Relaxed structures from a DFT study of these cases:
- an inhibitor layer of CF3C2H4SH (bound by CF3C2H4SH → C3H4SF3* + ½ H2) on bare Mo(110)
- a full inhibitor layer of CF3C2H4SH (bound by CF3C2H4SH → C3H4SF3* + ½ H2) on bare Mo(110)

They can include metastable forms and reference structures, such as a clean host or a free molecule. Learned potentials proposed many of the starting structures, and made any amorphous part.

A slab (C9F9H12Mo88S3), relaxed in r2SCAN+rVV10 with the first 44 atoms held:
121
Lattice="12.9631 0 0 -6.1003 11.8623 0 0 0 25" pbc="T T F"
Mo 6.482 0 6
Mo 9.15 0.539 6
Mo 11.819 1.078 6
Mo 1.525 1.618 6
Mo 4.194 2.157 6
Mo 6.863 2.696 6
Mo 9.532 3.235 6
Mo -0.762 3.774 6
Mo 1.906 4.314 6
Mo 4.575 4.853 6
Mo 7.244 5.392 6
Mo -3.05 5.931 6
Mo -0.381 6.47 6
Mo 2.288 7.01 6
Mo 4.957 7.549 6
Mo 7.625 8.088 6
Mo -2.669 8.627 6
Mo 0 9.166 6
Mo 2.669 9.706 6
Mo 5.338 10.245 6
Mo -4.957 10.784 6
Mo -2.288 11.323 6
Mo 0 0 8.223
Mo 2.669 0.539 8.223
Mo 5.338 1.078 8.223
Mo 8.007 1.618 8.223
Mo 10.676 2.157 8.223
Mo 0.381 2.696 8.223
Mo 3.05 3.235 8.223
Mo 5.719 3.774 8.223
Mo 8.388 4.314 8.223
Mo -1.906 4.853 8.223
Mo 0.763 5.392 8.223
Mo 3.431 5.931 8.223
Mo 6.1 6.47 8.223
Mo 8.769 7.01 8.223
Mo -1.525 7.549 8.223
Mo 1.144 8.088 8.223
Mo 3.813 8.627 8.223
Mo 6.482 9.166 8.223
Mo -3.813 9.706 8.223
Mo -1.144 10.245 8.223
Mo 1.525 10.784 8.223
Mo 4.194 11.323 8.223
Mo 11.846 1.067 10.427
Mo 4.6 4.85 10.444
Mo 7.241 5.42 10.444
Mo -3.027 5.909 10.427
Mo -0.006 9.185 10.435
Mo 5.315 10.266 10.426
Mo 6.487 0.007 10.463
Mo 9.156 0.552 10.47
Mo 1.529 1.62 10.452
Mo 4.192 2.153 10.461
Mo 6.863 2.704 10.469
Mo 9.523 3.23 10.461
Mo -0.759 3.761 10.459
Mo 1.917 4.316 10.466
Mo -0.382 6.478 10.468
Mo 2.287 7.007 10.461
Mo 4.951 7.557 10.48
Mo 7.622 8.086 10.459
Mo -2.676 8.619 10.474
Mo 2.659 9.702 10.461
Mo -4.957 10.776 10.474
Mo -2.294 11.32 10.465
Mo 0.009 0.008 12.586
Mo 2.66 0.528 12.609
Mo 5.346 1.083 12.603
Mo 10.718 2.164 12.622
Mo 0.388 2.699 12.611
Mo 3.047 3.221 12.58
Mo 5.714 3.77 12.587
Mo 8.394 4.329 12.605
Mo -1.864 4.891 12.609
Mo 0.734 5.355 12.627
Mo 8.8 6.997 12.619
Mo -1.547 7.549 12.593
Mo 1.147 8.113 12.638
Mo 3.826 8.677 12.596
Mo 6.469 9.214 12.618
Mo -3.769 9.756 12.642
Mo -1.14 10.254 12.594
Mo 1.53 10.796 12.605
Mo 4.184 11.325 12.579
Mo 7.972 1.573 12.676
Mo 3.465 5.937 12.659
Mo 6.055 6.442 12.653
S 7.303 7.763 14.345
S 9.216 2.865 14.372
S 1.888 6.613 14.415
H -0.723 6.066 15.287
H 9.104 0.317 15.87
H 10.721 1.009 16.038
H 6.885 5.354 15.988
H 1.505 4.937 16.071
C 1.283 6.004 16.075
C 9.124 2.456 16.175
H 8.566 5.865 16.178
C -0.199 6.283 16.228
C 7.146 7.491 16.165
C 9.692 1.071 16.402
H 6.106 7.708 16.409
H 8.073 2.53 16.452
C 7.54 6.067 16.498
H -0.391 7.327 16.477
H 7.798 8.223 16.642
H 9.698 3.225 16.692
H 1.884 6.505 16.833
F -0.758 4.104 16.955
C -0.843 5.415 17.273
F -2.161 5.698 17.388
C 9.698 0.704 17.863
C 7.454 5.798 17.978
F 4.084 11.323 18.045
F 7.836 4.539 18.266
F 8.46 0.729 18.394
F 6.197 5.947 18.44
F -0.295 5.565 18.489
F 10.46 1.542 18.59
F 8.238 6.627 18.69

A slab (C24F24H32Mo88S8), relaxed in r2SCAN+rVV10 with the first 44 atoms held:
176
Lattice="12.9631 0 0 -6.1003 11.8623 0 0 0 25" pbc="T T F"
Mo 6.482 0 6
Mo 9.15 0.539 6
Mo 11.819 1.078 6
Mo 1.525 1.618 6
Mo 4.194 2.157 6
Mo 6.863 2.696 6
Mo 9.532 3.235 6
Mo -0.762 3.774 6
Mo 1.906 4.314 6
Mo 4.575 4.853 6
Mo 7.244 5.392 6
Mo -3.05 5.931 6
Mo -0.381 6.47 6
Mo 2.288 7.01 6
Mo 4.957 7.549 6
Mo 7.625 8.088 6
Mo -2.669 8.627 6
Mo 0 9.166 6
Mo 2.669 9.706 6
Mo 5.338 10.245 6
Mo -4.957 10.784 6
Mo -2.288 11.323 6
Mo 0 0 8.223
Mo 2.669 0.539 8.223
Mo 5.338 1.078 8.223
Mo 8.007 1.618 8.223
Mo 10.676 2.157 8.223
Mo 0.381 2.696 8.223
Mo 3.05 3.235 8.223
Mo 5.719 3.774 8.223
Mo 8.388 4.314 8.223
Mo -1.906 4.853 8.223
Mo 0.763 5.392 8.223
Mo 3.431 5.931 8.223
Mo 6.1 6.47 8.223
Mo 8.769 7.01 8.223
Mo -1.525 7.549 8.223
Mo 1.144 8.088 8.223
Mo 3.813 8.627 8.223
Mo 6.482 9.166 8.223
Mo -3.813 9.706 8.223
Mo -1.144 10.245 8.223
Mo 1.525 10.784 8.223
Mo 4.194 11.323 8.223
Mo 9.122 0.557 10.427
Mo 4.175 2.184 10.41
Mo 9.544 3.216 10.44
Mo -0.367 6.452 10.435
Mo 2.293 7.036 10.442
Mo 4.941 7.568 10.444
Mo 7.652 8.062 10.427
Mo -0.022 9.182 10.436
Mo -4.98 10.805 10.444
Mo 0.365 11.852 10.447
Mo 11.796 1.075 10.461
Mo 1.508 1.594 10.455
Mo 6.877 2.693 10.452
Mo -0.754 3.763 10.463
Mo 1.904 4.32 10.472
Mo 4.584 4.871 10.476
Mo 7.257 5.392 10.473
Mo 9.902 5.925 10.452
Mo -2.663 8.629 10.459
Mo 2.677 9.7 10.461
Mo 5.335 10.25 10.452
Mo -2.284 11.321 10.467
Mo 5.316 1.086 12.561
Mo 8.009 1.632 12.624
Mo 10.617 2.111 12.607
Mo 0.349 2.666 12.636
Mo 2.987 3.161 12.62
Mo -1.911 4.81 12.601
Mo 0.78 5.394 12.63
Mo 3.494 5.897 12.638
Mo 6.185 6.506 12.6
Mo -1.468 7.523 12.565
Mo 1.171 8.05 12.593
Mo 6.489 9.125 12.56
Mo -3.826 9.686 12.55
Mo 1.533 10.777 12.56
Mo 4.184 11.359 12.596
Mo 2.678 0.582 12.654
Mo 5.702 3.732 12.652
Mo 8.397 4.297 12.656
Mo 8.841 7.048 12.764
Mo 3.817 8.615 12.775
Mo -1.155 10.221 12.763
Mo -6.084 11.859 12.752
S 5.23 10.12 14.345
S -0.465 4.206 14.438
S 4.108 4.323 14.407
S 7.601 5.738 14.415
S -2.558 8.742 14.374
S 0.155 11.749 14.38
S 2.415 7.61 14.602
S -4.572 11.774 14.7
H 2.014 2.017 15.839
H 2.463 9.701 15.84
H 6.191 1.664 15.941
H 0.671 5.779 15.892
C 5.865 0.626 16.043
C -0.188 5.122 16.043
C 2.019 8.725 16.046
H 0.933 8.835 16.036
H 4.775 0.611 16.097
C 1.416 1.14 16.095
H -1.082 5.74 16.132
H 0.369 1.435 16.176
C 3.8 4.84 16.151
H 2.717 4.902 16.247
H 4.203 5.853 16.195
H 7.121 8.918 16.216
C -2.659 9.224 16.172
H -2.183 10.205 16.208
C 5.387 10.182 16.196
C 7.78 5.843 16.255
H 5.607 8.039 16.358
H -3.723 9.362 16.359
H 5.936 11.099 16.411
H 8.182 3.727 16.463
H 9.626 4.735 16.487
H 8.245 6.804 16.472
H 4.383 10.262 16.612
H 6.766 5.852 16.66
C 6.126 8.95 16.67
C 8.582 4.685 16.807
H -0.963 8.141 16.999
H 5.487 3.815 17.054
H -2.5 7.272 17.112
H 1.508 11.743 17.076
H -0.746 3.383 17.214
C 4.416 3.956 17.212
C -0.016 4.196 17.23
C -2.037 8.26 17.158
C 0.426 11.794 17.209
C 1.899 0.417 17.345
H 3.946 2.973 17.256
H 0.978 3.751 17.258
H 3.604 7.971 17.314
C 2.52 8.074 17.318
H 0.05 10.781 17.344
H 2.983 0.299 17.354
H 2.101 7.075 17.433
H -4.634 11.279 17.391
C 6.29 8.905 18.172
C 8.54 4.685 18.318
F 6.864 1.907 18.448
C 6.272 0.692 18.488
C -0.231 4.935 18.528
F 6.971 7.812 18.548
C 1.521 1.085 18.638
C 4.242 4.615 18.563
F -1.508 5.355 18.625
F 4.873 5.815 18.602
F 0.534 6.049 18.613
C -2.244 8.773 18.57
C 2.154 8.838 18.563
F 6.954 9.984 18.633
F 2.671 10.091 18.55
F 4.949 0.918 18.68
F 0.187 1.29 18.721
F 0.813 8.98 18.676
F -1.748 10.026 18.714
F 2.11 2.298 18.768
F 9.283 3.693 18.829
F 7.284 4.521 18.772
F 2.941 4.871 18.821
F 8.981 5.849 18.83
F 5.112 8.877 18.815
F -3.554 8.849 18.867
F -1.663 8.001 19.485
F 6.73 0.054 19.562
F 4.714 3.871 19.559
F 0.031 4.182 19.594
F 1.884 0.353 19.693
F 2.583 8.232 19.669
